Relaxed structures from a DFT study of these cases:
- the reaction Ni(CH3COO)* + CH3COOH(g) → Ni(CH3COO)2* + H* (on O) at a top Ni atom (originally bonded to 5 O) on bare NiO(100)
- the reaction Ni(CH3COO)2* + 2 H* (on O) → Ni vacancy holding 2 H + Ni(CH3COO)2(g) at a top Ni atom (originally bonded to 5 O) on bare NiO(100)
- the reaction Ni* + 2 CH3COOH(g) → Ni vacancy holding 2 H + Ni(CH3COO)2(g) at a top Ni atom (originally bonded to 5 O) on bare NiO(100)
- the etch reaction NiO(s) + 2 CH3COOH(g) → Ni(CH3COO)2(g) + H2O(g) of bulk NiO (Fm-3m)
- a top Ni atom (originally bonded to 5 O) carrying 1 CH3COO (the surface has 1 H on its O atoms) on bare NiO(100)
- a top Ni atom (originally bonded to 5 O) carrying 2 CH3COO (the surface has 2 H on its O atoms) on bare NiO(100)

They can include metastable forms and reference structures, such as a clean host or a free molecule. Learned potentials proposed many of the starting structures, and made any amorphous part.

A slab (4 C, 8 H, 80 Ni and 84 O atoms), relaxed in r2SCAN+rVV10 with the first 64 atoms held:
176
Lattice="11.7531 0 0 2.9383 11.7208 0 0 0 27.5" pbc="T T F"
O 0 0.001 6
O 2.938 0.001 6
O 5.876 0.001 6
O 8.815 0.001 6
Ni 1.469 1.471 6.013
Ni 4.407 1.471 6.012
Ni 7.346 1.471 6.012
Ni 10.284 1.471 6.012
O 2.938 2.932 6
O 5.876 2.932 6
O 8.815 2.932 6
O 11.753 2.932 6
Ni 1.469 4.401 6.013
Ni 4.407 4.401 6.013
Ni 7.346 4.401 6.013
Ni 10.284 4.401 6.013
O 2.938 5.862 6
O 5.876 5.862 6
O 8.815 5.862 6
O 11.753 5.862 6
Ni 4.407 7.331 6.013
Ni 7.346 7.331 6.013
Ni 10.284 7.331 6.013
Ni 13.222 7.331 6.013
O 2.938 8.792 6
O 5.877 8.792 6
O 8.815 8.792 6
O 11.753 8.792 6
Ni 4.407 10.261 6.013
Ni 7.346 10.261 6.013
Ni 10.284 10.261 6.013
Ni 13.222 10.261 6.013
Ni 2.938 2.915 8.049
Ni 5.877 2.915 8.049
Ni 8.815 2.915 8.049
Ni 11.753 2.915 8.049
Ni 2.938 5.845 8.049
Ni 5.877 5.845 8.049
Ni 8.815 5.845 8.049
Ni 11.753 5.845 8.049
Ni 2.938 8.775 8.049
Ni 5.877 8.775 8.049
Ni 8.815 8.775 8.049
Ni 11.753 8.775 8.049
Ni 2.938 11.705 8.049
Ni 5.876 11.705 8.049
Ni 8.815 11.705 8.049
Ni 11.753 11.705 8.049
O 1.469 1.448 8.062
O 4.407 1.448 8.061
O 7.346 1.448 8.061
O 10.284 1.448 8.062
O 1.469 4.378 8.062
O 4.407 4.378 8.062
O 7.346 4.378 8.062
O 10.284 4.378 8.062
O 4.407 7.308 8.062
O 7.346 7.308 8.062
O 10.284 7.308 8.062
O 13.222 7.308 8.062
O 4.407 10.238 8.062
O 7.346 10.238 8.062
O 10.284 10.238 8.062
O 13.222 10.238 8.062
Ni 1.472 1.439 10.127
Ni 4.408 1.439 10.129
Ni 7.341 1.442 10.128
Ni 10.283 1.444 10.124
O 2.941 2.909 10.132
O 5.871 2.911 10.132
O 8.813 2.907 10.127
O 11.757 2.909 10.129
Ni 1.472 4.371 10.134
Ni 4.409 4.376 10.136
Ni 7.343 4.376 10.135
Ni 10.284 4.373 10.126
O 2.926 5.828 10.137
O 5.883 5.827 10.138
O 8.816 5.836 10.129
O 11.76 5.837 10.133
Ni 4.412 7.299 10.118
Ni 7.344 7.301 10.14
Ni 10.285 7.302 10.128
Ni 13.221 7.302 10.138
O 2.926 8.771 10.133
O 5.883 8.77 10.134
O 8.815 8.766 10.126
O 11.758 8.766 10.133
Ni 4.409 10.228 10.126
Ni 7.341 10.228 10.145
Ni 10.283 10.233 10.125
Ni 13.224 10.232 10.134
O 2.937 11.699 10.127
O 5.875 11.697 10.13
O 8.814 11.697 10.132
O 11.755 11.698 10.127
O 4.387 7.277 12.114
O 1.467 1.438 12.193
O 4.408 1.438 12.197
O 7.341 1.438 12.191
O 10.278 1.439 12.191
Ni 2.942 2.892 12.212
Ni 5.878 2.899 12.206
Ni 8.809 2.902 12.204
Ni 11.754 2.896 12.199
O 1.499 4.382 12.219
O 4.391 4.383 12.221
O 7.338 4.369 12.206
O 10.292 4.357 12.19
Ni 8.818 5.827 12.206
Ni 11.761 5.825 12.212
Ni 2.963 5.864 12.206
Ni 5.856 5.86 12.246
O 7.353 7.283 12.225
O 10.296 7.292 12.185
Ni 2.968 8.722 12.203
Ni 5.843 8.716 12.232
Ni 8.815 8.769 12.196
Ni 11.755 8.766 12.212
O 4.387 10.227 12.183
O 7.336 10.216 12.231
O 10.295 10.239 12.184
O 13.235 10.219 12.214
Ni 2.931 11.693 12.201
Ni 5.888 11.676 12.209
Ni 8.801 11.676 12.22
Ni 11.747 11.697 12.195
O 13.235 7.289 12.257
Ni 1.471 1.41 14.241
Ni 4.412 1.377 14.247
Ni 7.334 1.415 14.243
Ni 10.272 1.435 14.239
Ni 4.453 4.253 14.247
Ni 10.279 4.347 14.24
O 8.853 5.803 14.248
Ni 10.299 7.275 14.233
O 8.889 8.746 14.204
O 5.785 8.807 14.222
O 11.722 8.781 14.249
Ni 10.262 10.222 14.237
Ni 4.429 10.296 14.2
O 2.945 2.848 14.266
O 5.889 2.86 14.258
O 8.817 2.885 14.259
O 11.734 2.871 14.254
Ni 1.41 4.258 14.254
Ni 7.386 4.332 14.257
O 5.914 5.711 14.295
O 11.747 5.791 14.253
Ni 7.478 7.329 14.292
Ni 13.12 7.308 14.329
O 2.809 8.902 14.283
Ni 13.138 10.308 14.261
O 5.87 11.694 14.253
O 8.823 11.68 14.261
O 11.729 11.709 14.257
O 14.68 11.712 14.261
O 2.908 5.628 14.441
Ni 7.346 10.159 14.399
H 3.232 8.55 15.091
Ni 5.188 7.212 15.212
H 2.881 5.96 15.35
O 6.937 7.539 16.278
O 13.483 7.25 16.389
O 7.287 9.776 16.397
O 3.88 7.89 16.575
C 7.04 8.672 16.909
C 2.718 7.631 17.06
C 6.84 8.581 18.396
C 2.569 7.812 18.544
H 5.85 8.163 18.587
H 13.287 7.689 18.848
H 7.569 7.886 18.816
H 2.938 8.797 18.829
H 6.935 9.557 18.864
H 3.193 7.076 19.056

A slab (4 C, 8 H, 80 Ni and 84 O atoms), relaxed in r2SCAN+rVV10 with the first 64 atoms held:
176
Lattice="11.7531 0 0 2.9383 11.7208 0 0 0 27.5" pbc="T T F"
O 0 0.001 6
O 2.938 0.001 6
O 5.876 0.001 6
O 8.815 0.001 6
Ni 1.469 1.471 6.013
Ni 4.407 1.471 6.012
Ni 7.346 1.471 6.012
Ni 10.284 1.471 6.012
O 2.938 2.932 6
O 5.876 2.932 6
O 8.815 2.932 6
O 11.753 2.932 6
Ni 1.469 4.401 6.013
Ni 4.407 4.401 6.013
Ni 7.346 4.401 6.013
Ni 10.284 4.401 6.013
O 2.938 5.862 6
O 5.876 5.862 6
O 8.815 5.862 6
O 11.753 5.862 6
Ni 4.407 7.331 6.013
Ni 7.346 7.331 6.013
Ni 10.284 7.331 6.013
Ni 13.222 7.331 6.013
O 2.938 8.792 6
O 5.877 8.792 6
O 8.815 8.792 6
O 11.753 8.792 6
Ni 4.407 10.261 6.013
Ni 7.346 10.261 6.013
Ni 10.284 10.261 6.013
Ni 13.222 10.261 6.013
Ni 2.938 2.915 8.049
Ni 5.877 2.915 8.049
Ni 8.815 2.915 8.049
Ni 11.753 2.915 8.049
Ni 2.938 5.845 8.049
Ni 5.877 5.845 8.049
Ni 8.815 5.845 8.049
Ni 11.753 5.845 8.049
Ni 2.938 8.775 8.049
Ni 5.877 8.775 8.049
Ni 8.815 8.775 8.049
Ni 11.753 8.775 8.049
Ni 2.938 11.705 8.049
Ni 5.876 11.705 8.049
Ni 8.815 11.705 8.049
Ni 11.753 11.705 8.049
O 1.469 1.448 8.062
O 4.407 1.448 8.061
O 7.346 1.448 8.061
O 10.284 1.448 8.062
O 1.469 4.378 8.062
O 4.407 4.378 8.062
O 7.346 4.378 8.062
O 10.284 4.378 8.062
O 4.407 7.308 8.062
O 7.346 7.308 8.062
O 10.284 7.308 8.062
O 13.222 7.308 8.062
O 4.407 10.238 8.062
O 7.346 10.238 8.062
O 10.284 10.238 8.062
O 13.222 10.238 8.062
Ni 1.468 1.436 10.13
Ni 4.405 1.441 10.128
Ni 7.344 1.445 10.128
Ni 10.285 1.441 10.129
O 2.936 2.909 10.131
O 5.871 2.907 10.131
O 8.818 2.905 10.128
O 11.761 2.909 10.132
Ni 1.469 4.37 10.135
Ni 4.408 4.371 10.127
Ni 7.344 4.373 10.14
Ni 10.283 4.37 10.125
O 2.922 5.828 10.129
O 5.879 5.83 10.127
O 8.816 5.838 10.123
O 11.759 5.839 10.131
Ni 4.412 7.306 10.12
Ni 7.344 7.304 10.137
Ni 10.284 7.302 10.125
Ni 13.224 7.305 10.131
O 2.93 8.773 10.143
O 5.884 8.774 10.142
O 8.819 8.768 10.125
O 11.761 8.766 10.13
Ni 4.41 10.226 10.149
Ni 7.341 10.228 10.136
Ni 10.283 10.234 10.123
Ni 13.227 10.232 10.138
O 2.939 11.693 10.135
O 5.871 11.695 10.132
O 8.811 11.698 10.127
O 11.753 11.696 10.128
O 4.386 7.282 12.122
O 1.465 1.437 12.2
O 4.403 1.44 12.189
O 7.341 1.436 12.192
O 10.281 1.435 12.189
Ni 2.93 2.891 12.209
Ni 5.881 2.909 12.21
Ni 8.803 2.908 12.213
Ni 11.752 2.892 12.202
O 1.498 4.399 12.235
O 4.367 4.377 12.2
O 7.337 4.358 12.214
O 10.299 4.358 12.185
Ni 5.857 5.849 12.211
Ni 8.811 5.815 12.193
Ni 11.751 5.821 12.206
Ni 2.972 5.858 12.182
O 7.361 7.295 12.215
O 10.299 7.302 12.181
O 13.249 7.283 12.226
Ni 2.976 8.73 12.231
Ni 8.818 8.768 12.199
Ni 11.754 8.769 12.2
O 7.343 10.221 12.206
O 10.289 10.237 12.185
O 13.232 10.206 12.225
Ni 2.938 11.679 12.221
Ni 5.875 11.678 12.211
Ni 8.809 11.694 12.203
Ni 11.75 11.698 12.199
Ni 5.851 8.715 12.258
O 4.399 10.211 12.255
Ni 1.462 1.395 14.248
Ni 4.409 1.406 14.24
Ni 7.335 1.444 14.244
Ni 10.267 1.43 14.241
O 5.857 2.856 14.248
Ni 4.418 4.259 14.221
Ni 10.257 4.333 14.236
O 5.806 5.695 14.189
O 8.882 5.819 14.204
Ni 10.276 7.284 14.226
Ni 13.074 7.277 14.237
O 8.855 8.779 14.242
Ni 10.268 10.233 14.234
O 5.906 11.705 14.238
O 2.925 2.873 14.269
O 8.82 2.878 14.255
O 11.733 2.867 14.254
Ni 1.39 4.263 14.273
O 11.724 5.8 14.265
Ni 7.49 7.285 14.279
O 2.712 8.787 14.35
O 5.943 8.787 14.279
O 11.708 8.763 14.254
Ni 7.366 10.223 14.255
Ni 13.144 10.299 14.273
O 8.819 11.684 14.254
O 11.723 11.703 14.256
O 14.666 11.706 14.254
Ni 7.357 4.388 14.392
Ni 4.451 10.271 14.358
O 2.781 5.738 14.574
Ni 5.21 7.189 15.163
H 3.163 8.511 15.178
H 2.951 5.904 15.511
O 6.961 6.994 16.291
O 7.344 4.758 16.391
O 4.476 10.205 16.373
O 4.079 8.005 16.549
C 7.174 5.874 16.912
C 4.374 9.163 17.046
C 7.193 5.983 18.414
C 4.611 9.217 18.526
H 7.907 6.752 18.713
H 5.624 8.848 18.709
H 6.208 6.311 18.754
H 7.443 5.031 18.873
H 4.537 10.237 18.895
H 3.92 8.558 19.048

A slab (4 C, 8 H, 80 Ni and 84 O atoms), relaxed in r2SCAN+rVV10 with the first 64 atoms held:
176
Lattice="11.7531 0 0 2.9383 11.7208 0 0 0 27.5" pbc="T T F"
O 0 0.001 6
O 2.938 0.001 6
O 5.876 0.001 6
O 8.815 0.001 6
Ni 1.469 1.471 6.013
Ni 4.407 1.471 6.012
Ni 7.346 1.471 6.012
Ni 10.284 1.471 6.012
O 2.938 2.932 6
O 5.876 2.932 6
O 8.815 2.932 6
O 11.753 2.932 6
Ni 1.469 4.401 6.013
Ni 4.407 4.401 6.013
Ni 7.346 4.401 6.013
Ni 10.284 4.401 6.013
O 2.938 5.862 6
O 5.876 5.862 6
O 8.815 5.862 6
O 11.753 5.862 6
Ni 4.407 7.331 6.013
Ni 7.346 7.331 6.013
Ni 10.284 7.331 6.013
Ni 13.222 7.331 6.013
O 2.938 8.792 6
O 5.877 8.792 6
O 8.815 8.792 6
O 11.753 8.792 6
Ni 4.407 10.261 6.013
Ni 7.346 10.261 6.013
Ni 10.284 10.261 6.013
Ni 13.222 10.261 6.013
Ni 2.938 2.915 8.049
Ni 5.877 2.915 8.049
Ni 8.815 2.915 8.049
Ni 11.753 2.915 8.049
Ni 2.938 5.845 8.049
Ni 5.877 5.845 8.049
Ni 8.815 5.845 8.049
Ni 11.753 5.845 8.049
Ni 2.938 8.775 8.049
Ni 5.877 8.775 8.049
Ni 8.815 8.775 8.049
Ni 11.753 8.775 8.049
Ni 2.938 11.705 8.049
Ni 5.876 11.705 8.049
Ni 8.815 11.705 8.049
Ni 11.753 11.705 8.049
O 1.469 1.448 8.062
O 4.407 1.448 8.061
O 7.346 1.448 8.061
O 10.284 1.448 8.062
O 1.469 4.378 8.062
O 4.407 4.378 8.062
O 7.346 4.378 8.062
O 10.284 4.378 8.062
O 4.407 7.308 8.062
O 7.346 7.308 8.062
O 10.284 7.308 8.062
O 13.222 7.308 8.062
O 4.407 10.238 8.062
O 7.346 10.238 8.062
O 10.284 10.238 8.062
O 13.222 10.238 8.062
Ni 1.469 1.439 10.128
Ni 4.407 1.443 10.131
Ni 7.343 1.445 10.129
Ni 10.284 1.442 10.129
O 2.935 2.906 10.131
O 5.869 2.906 10.132
O 8.814 2.905 10.129
O 11.756 2.904 10.127
Ni 1.473 4.371 10.135
Ni 4.409 4.374 10.143
Ni 7.341 4.373 10.143
Ni 10.284 4.369 10.122
O 2.93 5.831 10.139
O 5.884 5.829 10.133
O 8.818 5.839 10.121
O 11.761 5.84 10.13
Ni 4.414 7.3 10.12
Ni 7.342 7.303 10.136
Ni 10.284 7.304 10.123
Ni 13.224 7.299 10.128
O 2.924 8.781 10.13
O 5.879 8.776 10.141
O 8.815 8.771 10.126
O 11.76 8.77 10.13
Ni 4.411 10.227 10.136
Ni 7.341 10.228 10.137
Ni 10.282 10.235 10.124
Ni 13.224 10.234 10.136
O 2.941 11.688 10.134
O 5.872 11.693 10.133
O 8.814 11.695 10.129
O 11.759 11.692 10.132
O 4.387 7.308 12.116
O 1.46 1.423 12.193
O 4.401 1.428 12.193
O 7.347 1.428 12.19
O 10.286 1.426 12.195
Ni 2.937 2.899 12.21
Ni 5.88 2.912 12.219
Ni 8.802 2.907 12.214
Ni 11.752 2.89 12.199
O 1.476 4.384 12.215
O 4.389 4.364 12.234
O 7.341 4.363 12.219
O 10.299 4.354 12.178
Ni 8.814 5.814 12.184
Ni 11.752 5.822 12.2
Ni 2.98 5.853 12.224
Ni 5.849 5.851 12.23
O 7.359 7.306 12.211
O 10.301 7.306 12.178
O 13.246 7.314 12.217
Ni 2.969 8.718 12.179
Ni 8.815 8.767 12.201
Ni 11.751 8.772 12.201
O 4.384 10.196 12.235
O 7.331 10.22 12.211
O 10.29 10.236 12.19
O 13.253 10.193 12.243
Ni 2.934 11.682 12.218
Ni 5.877 11.683 12.208
Ni 8.809 11.695 12.207
Ni 11.752 11.695 12.202
Ni 5.856 8.717 12.258
Ni 1.466 1.409 14.241
Ni 4.409 1.427 14.246
Ni 7.337 1.445 14.246
Ni 10.266 1.43 14.245
O 5.886 2.847 14.241
O 2.905 2.851 14.236
Ni 10.262 4.329 14.229
O 5.855 5.784 14.2
O 8.898 5.809 14.187
Ni 10.275 7.284 14.223
Ni 13.069 7.285 14.225
O 8.846 8.767 14.242
Ni 10.263 10.229 14.238
O 8.827 2.873 14.252
O 11.73 2.861 14.258
Ni 1.394 4.259 14.259
Ni 4.443 4.283 14.336
O 2.7 5.79 14.312
O 11.711 5.805 14.251
Ni 7.487 7.225 14.263
O 5.892 8.848 14.323
O 11.726 8.771 14.267
Ni 7.376 10.225 14.263
Ni 4.436 10.266 14.259
Ni 13.148 10.293 14.286
O 2.936 11.678 14.281
O 5.879 11.685 14.259
O 8.813 11.682 14.257
O 11.73 11.697 14.257
Ni 7.355 4.394 14.392
O 2.806 8.831 14.586
H 3.191 6.089 15.101
Ni 5.269 7.304 15.277
H 2.953 8.626 15.52
O 7.058 7.03 16.285
O 4.278 4.332 16.355
O 7.42 4.791 16.39
O 4.04 6.549 16.598
C 7.272 5.908 16.909
C 4.058 5.336 17.051
C 7.376 6.031 18.406
C 3.724 5.17 18.506
H 2.657 5.363 18.638
H 8.374 6.403 18.648
H 3.948 4.16 18.837
H 6.662 6.766 18.776
H 7.236 5.065 18.885
H 4.26 5.905 19.106

A slab (4 C, 8 H, 80 Ni and 84 O atoms), relaxed in r2SCAN+rVV10 with the first 64 atoms held:
176
Lattice="11.7531 0 0 2.9383 11.7208 0 0 0 27.5" pbc="T T F"
O 0 0.001 6
O 2.938 0.001 6
O 5.876 0.001 6
O 8.815 0.001 6
Ni 1.469 1.471 6.013
Ni 4.407 1.471 6.012
Ni 7.346 1.471 6.012
Ni 10.284 1.471 6.012
O 2.938 2.932 6
O 5.876 2.932 6
O 8.815 2.932 6
O 11.753 2.932 6
Ni 1.469 4.401 6.013
Ni 4.407 4.401 6.013
Ni 7.346 4.401 6.013
Ni 10.284 4.401 6.013
O 2.938 5.862 6
O 5.876 5.862 6
O 8.815 5.862 6
O 11.753 5.862 6
Ni 4.407 7.331 6.013
Ni 7.346 7.331 6.013
Ni 10.284 7.331 6.013
Ni 13.222 7.331 6.013
O 2.938 8.792 6
O 5.877 8.792 6
O 8.815 8.792 6
O 11.753 8.792 6
Ni 4.407 10.261 6.013
Ni 7.346 10.261 6.013
Ni 10.284 10.261 6.013
Ni 13.222 10.261 6.013
Ni 2.938 2.915 8.049
Ni 5.877 2.915 8.049
Ni 8.815 2.915 8.049
Ni 11.753 2.915 8.049
Ni 2.938 5.845 8.049
Ni 5.877 5.845 8.049
Ni 8.815 5.845 8.049
Ni 11.753 5.845 8.049
Ni 2.938 8.775 8.049
Ni 5.877 8.775 8.049
Ni 8.815 8.775 8.049
Ni 11.753 8.775 8.049
Ni 2.938 11.705 8.049
Ni 5.876 11.705 8.049
Ni 8.815 11.705 8.049
Ni 11.753 11.705 8.049
O 1.469 1.448 8.062
O 4.407 1.448 8.061
O 7.346 1.448 8.061
O 10.284 1.448 8.062
O 1.469 4.378 8.062
O 4.407 4.378 8.062
O 7.346 4.378 8.062
O 10.284 4.378 8.062
O 4.407 7.308 8.062
O 7.346 7.308 8.062
O 10.284 7.308 8.062
O 13.222 7.308 8.062
O 4.407 10.238 8.062
O 7.346 10.238 8.062
O 10.284 10.238 8.062
O 13.222 10.238 8.062
Ni 1.471 1.439 10.132
Ni 4.403 1.441 10.131
Ni 7.341 1.442 10.126
Ni 10.288 1.438 10.126
O 2.938 2.909 10.135
O 5.87 2.908 10.131
O 8.817 2.903 10.123
O 11.758 2.907 10.13
Ni 1.472 4.373 10.138
Ni 4.406 4.374 10.139
Ni 7.344 4.372 10.124
Ni 10.286 4.369 10.122
O 2.929 5.827 10.142
O 5.881 5.827 10.121
O 8.818 5.837 10.119
O 11.757 5.838 10.129
Ni 4.408 7.305 10.123
Ni 7.341 7.307 10.124
Ni 10.285 7.303 10.123
Ni 13.226 7.303 10.134
O 2.929 8.776 10.143
O 5.881 8.775 10.145
O 8.817 8.77 10.122
O 11.757 8.768 10.13
Ni 7.337 10.227 10.14
Ni 10.282 10.235 10.123
Ni 13.227 10.231 10.138
O 2.943 11.693 10.136
O 5.872 11.695 10.136
O 8.81 11.697 10.129
O 11.754 11.697 10.127
Ni 4.41 10.225 10.154
O 4.392 7.286 12.119
O 1.468 1.439 12.201
O 4.409 1.442 12.195
O 7.341 1.437 12.19
O 10.281 1.435 12.189
Ni 2.938 2.904 12.222
Ni 5.876 2.906 12.209
Ni 8.813 2.894 12.197
Ni 11.755 2.892 12.201
O 1.486 4.391 12.224
O 4.395 4.371 12.243
O 7.351 4.361 12.181
O 10.289 4.356 12.185
Ni 8.82 5.822 12.184
Ni 11.75 5.823 12.203
Ni 2.976 5.857 12.224
Ni 5.858 5.858 12.199
O 7.362 7.303 12.175
O 10.287 7.3 12.184
O 13.234 7.291 12.215
Ni 2.972 8.728 12.234
Ni 8.815 8.772 12.194
Ni 11.748 8.77 12.2
O 7.334 10.213 12.217
O 10.282 10.238 12.188
O 13.227 10.213 12.219
Ni 2.943 11.678 12.221
Ni 5.876 11.68 12.216
Ni 8.802 11.691 12.207
Ni 11.749 11.695 12.197
Ni 5.843 8.712 12.276
O 4.405 10.204 12.269
Ni 4.406 1.425 14.245
Ni 7.335 1.422 14.239
Ni 10.276 1.424 14.238
Ni 7.386 4.333 14.225
Ni 10.268 4.334 14.234
O 5.992 5.785 14.175
O 8.846 5.803 14.233
Ni 7.458 7.274 14.195
Ni 10.261 7.282 14.233
Ni 13.057 7.294 14.233
O 8.834 8.761 14.25
Ni 10.255 10.227 14.237
O 5.909 11.707 14.24
O 14.668 11.715 14.248
Ni 1.473 1.405 14.251
O 2.937 2.885 14.267
O 5.899 2.874 14.263
O 8.815 2.879 14.257
O 11.732 2.867 14.255
Ni 1.389 4.267 14.265
Ni 4.467 4.324 14.307
O 11.693 5.805 14.256
O 2.709 8.816 14.323
O 11.689 8.771 14.254
Ni 7.352 10.215 14.269
Ni 13.139 10.302 14.268
O 8.809 11.685 14.259
O 11.72 11.704 14.257
O 2.692 5.793 14.414
O 5.958 8.724 14.352
Ni 4.446 10.274 14.371
H 3.145 8.533 15.168
H 3.078 5.886 15.301
Ni 5.187 7.144 15.329
O 4.473 5.12 16.291
O 4.473 10.284 16.374
O 3.924 8.121 16.531
O 6.197 6.359 16.894
C 5.55 5.281 16.963
C 4.283 9.25 17.043
H 6.301 3.321 17.117
C 6.051 4.144 17.795
H 6.928 4.429 18.37
H 5.257 3.785 18.451
C 4.469 9.277 18.53
H 5.287 8.598 18.781
H 4.694 10.28 18.881
H 3.574 8.891 19.017

A molecule (4 C, 6 H, 1 Ni and 4 O atoms, net moment 2 μB), relaxed in r2SCAN+rVV10:
15
pbc="F F F"
Ni -0.629 0.154 -0.525
O -2.024 -0.676 0.568
C -1.264 -1.691 0.712
C -1.676 -2.836 1.572
O -0.142 -1.675 0.123
H -2.753 -2.979 1.518
H -1.423 -2.593 2.606
H -1.143 -3.739 1.289
O 0.574 1.562 0.233
C 0.976 1.762 -0.952
C 2.055 2.743 -1.256
O 0.443 1.069 -1.883
H 3 2.2 -1.326
H 2.136 3.481 -0.462
H 1.872 3.217 -2.218

A molecule (4 C, 6 H, 1 Ni and 4 O atoms, net moment 2 μB), relaxed in r2SCAN+rVV10:
15
pbc="F F F"
Ni 0.232 0.549 0.507
O -0.676 0.974 -1.227
C -1.637 1.423 -0.535
C -2.877 1.957 -1.167
O -1.52 1.391 0.736
H -3.135 2.913 -0.714
H -2.751 2.06 -2.241
H -3.697 1.269 -0.959
O 0.504 -1.414 0.772
C 1.75 -1.183 0.714
C 2.745 -2.283 0.85
O 2.121 0.027 0.554
H 2.41 -3.158 0.296
H 2.807 -2.566 1.902
H 3.725 -1.959 0.512

A molecule (4 C, 6 H, 1 Ni and 4 O atoms), relaxed in r2SCAN+rVV10:
15
pbc="F F F"
Ni 0.001 0.001 -0.001
O -1.651 0.189 -0.874
C -1.623 1.421 -0.552
C -2.725 2.357 -0.884
O -0.588 1.781 0.099
H -3.162 2.093 -1.845
H -3.503 2.263 -0.124
H -2.363 3.382 -0.886
O 0.591 -1.778 -0.1
C 1.625 -1.419 0.552
C 2.724 -2.357 0.887
O 1.653 -0.186 0.872
H 2.345 -3.374 0.951
H 3.47 -2.317 0.09
H 3.204 -2.056 1.816
